Relaxed surfaces of CaNi3P2 (C2/m)

Miller indices refer to the conventional cell with roughly a = 15.1 Å, b = 3.7 Å, c = 9.2 Å, beta = 106.9°. A slab's termination, or an adsorbate's site, needn't be the most stable one. Unless it was free, the lattice is the bulk crystal's, which may come from another functional.

A (11-1) slab (12 Ca, 36 Ni and 24 P atoms), relaxed in r2SCAN:
72
Lattice="7.719 0 0 -3.4255 9.2497 0 0 0 28.8364" pbc="T T F"
Ca 0.522 5.808 7.527
Ni 3.408 6.828 8.208
P -1.995 6.926 8.473
Ni -0.186 2.98 8.576
P 3.807 4.779 8.691
Ni -0.403 8.549 8.771
Ni 2.177 3.396 8.94
P 1.721 7.914 9.128
Ca 0.028 0.073 9.218
Ni 5.937 4.698 9.309
P 2.618 1.316 9.551
P 0.441 4.399 10.02
Ni 2.119 5.758 9.986
P 6.138 2.338 10.057
Ni 4.632 0.61 10.265
Ni 4.479 6.423 10.391
Ni 0.918 2.391 10.842
Ca -0.43 6.949 10.909
Ca 3.844 3.376 11.205
Ni 2.499 7.964 11.324
Ni 2.266 0.514 11.734
Ni -1.026 3.875 11.72
P -2.837 8.038 11.885
P 3.001 5.981 12.122
Ni 1.313 4.589 12.164
P 0.848 9.079 12.485
Ca 6.831 1.134 12.693
Ni 5.147 5.734 12.745
P 1.702 2.427 12.97
Ni 1.23 6.928 13.331
P -0.434 5.514 13.366
P 5.382 3.473 13.554
Ni 3.721 1.736 13.721
Ni 3.569 7.617 13.688
Ni 0.043 3.531 14.154
Ca -1.291 8.13 14.245
Ca 2.975 4.509 14.592
Ni 1.64 9.108 14.682
Ni 1.388 1.654 15.116
Ni 5.834 5.022 15.149
P 4.02 9.166 15.282
Ni 0.454 5.711 15.506
P 2.118 7.125 15.47
P 3.407 0.963 15.866
Ca 5.997 2.255 16.143
Ni 4.256 6.905 16.091
P 0.836 3.56 16.351
P -1.317 6.659 16.715
Ni 0.37 8.05 16.672
P 4.521 4.601 16.951
Ni 2.843 2.876 17.102
Ni 2.71 8.764 17.117
Ni -0.815 4.675 17.513
Ca 1.265 0.013 17.631
Ca 2.113 5.69 17.927
Ni 4.191 0.998 17.994
Ni 4.923 6.216 18.445
Ni 0.477 2.78 18.571
P 6.69 1.051 18.78
P 1.242 8.24 18.816
Ni -0.435 6.881 18.85
P 2.491 2.073 19.286
Ni 3.465 7.941 19.528
Ca 5.081 3.316 19.618
P -0.038 4.725 19.708
Ni -0.493 9.243 19.896
Ni 2.086 4.091 20.065
P -2.123 7.861 20.146
Ni 5.295 0.409 20.26
P 3.679 5.713 20.363
Ni -1.725 5.811 20.629
Ca 1.161 6.831 21.309

A (110) slab (18 Ca, 54 Ni and 36 P atoms), relaxed in r2SCAN:
108
Lattice="9.1576 0 0 4.3082 14.8247 0 0 0 25.6731" pbc="T T F"
Ca 0.029 0.052 7.586
Ni 4.901 6.717 7.939
Ni 7.16 14.133 7.95
Ca 7.925 5.168 7.989
Ca 9.988 12.543 8
P 2.542 4.587 8.344
P 4.715 12.045 8.259
Ni 4.723 4.366 8.469
Ni 6.919 11.785 8.469
P 5.625 2.423 8.729
P 7.781 9.821 8.735
Ni 1.14 2.943 8.922
Ni 3.311 10.381 8.935
P 2.275 1.031 9.049
Ni 7.774 2.225 9.025
Ni 9.921 9.638 9.032
P 4.357 8.42 9.063
Ni 4.647 0.47 9.238
Ni 6.779 7.873 9.214
P 6.94 0.026 9.295
P 9.109 7.472 9.291
P 5.702 5.934 9.761
P 7.863 13.32 9.804
Ni 10.221 5.374 9.883
Ni 3.466 6.024 9.85
Ni 12.383 12.806 9.857
Ni 5.634 13.453 9.851
Ni 6.482 3.977 10.291
Ni 8.66 11.365 10.302
P 8.788 3.707 10.35
P 10.961 11.119 10.353
Ca 5.612 10.441 10.53
Ca 3.475 3.017 10.577
Ni 6.234 1.576 10.899
Ni 8.364 8.974 10.897
Ca 11.291 8.286 11.019
Ca 9.153 0.896 11.066
Ni 2.854 0.228 11.175
Ni 4.979 7.648 11.162
Ca 7.916 6.198 11.575
Ca 10.085 13.606 11.593
P 2.491 5.528 11.791
P 4.646 12.939 11.781
Ni 4.843 5.275 11.863
Ni 7.003 12.677 11.862
Ni 10.206 3.848 12.217
Ni 12.36 11.267 12.207
Ni 7.803 3.172 12.381
P 5.628 3.289 12.367
Ni 9.955 10.589 12.4
P 7.771 10.691 12.362
P 2.2 1.77 12.737
P 4.35 9.186 12.721
Ni 4.591 1.36 12.84
Ni 6.721 8.77 12.833
P 9.111 8.361 12.936
P 6.961 0.944 12.952
P 5.684 6.841 13.307
Ni 3.508 6.959 13.292
P 7.849 14.264 13.311
Ni 5.665 14.366 13.273
Ni 10.263 6.282 13.456
Ni 12.418 13.688 13.466
Ni 6.468 4.855 13.811
Ni 8.617 12.278 13.811
P 8.821 4.602 13.882
P 10.974 12.016 13.892
Ca 3.396 3.932 14.098
Ca 5.535 11.349 14.08
Ni 6.333 2.482 14.512
Ni 8.458 9.902 14.498
Ca 11.317 9.234 14.607
Ca 9.178 1.844 14.654
Ni 2.947 1.156 14.776
Ni 5.078 8.554 14.774
Ca 7.836 7.113 15.096
Ca 10.008 14.514 15.143
P 2.524 6.423 15.323
P 4.659 13.836 15.32
Ni 4.829 6.154 15.383
Ni 6.96 13.59 15.371
Ni 7.846 4.106 15.823
Ni 10.248 4.756 15.79
Ni 9.986 11.502 15.822
Ni 12.394 12.149 15.816
P 5.61 4.197 15.912
P 7.757 11.635 15.869
P 2.202 2.659 16.382
Ni 6.665 9.66 16.435
P 4.371 10.104 16.378
Ni 4.533 2.258 16.459
Ni 1.391 0.493 16.641
P 6.955 1.71 16.61
Ni 3.537 7.905 16.648
P 9.036 9.099 16.624
Ni 12.309 14.574 16.738
Ni 10.172 7.187 16.751
P 3.53 0.309 16.938
P 5.687 7.707 16.944
Ni 6.589 5.764 17.204
Ni 8.701 13.169 17.204
P 8.77 5.543 17.329
P 10.905 12.91 17.414
Ni 6.41 3.413 17.734
Ca 3.387 4.962 17.684
Ni 8.46 10.822 17.723
Ca 5.631 12.412 17.673
Ca 11.283 10.078 18.087
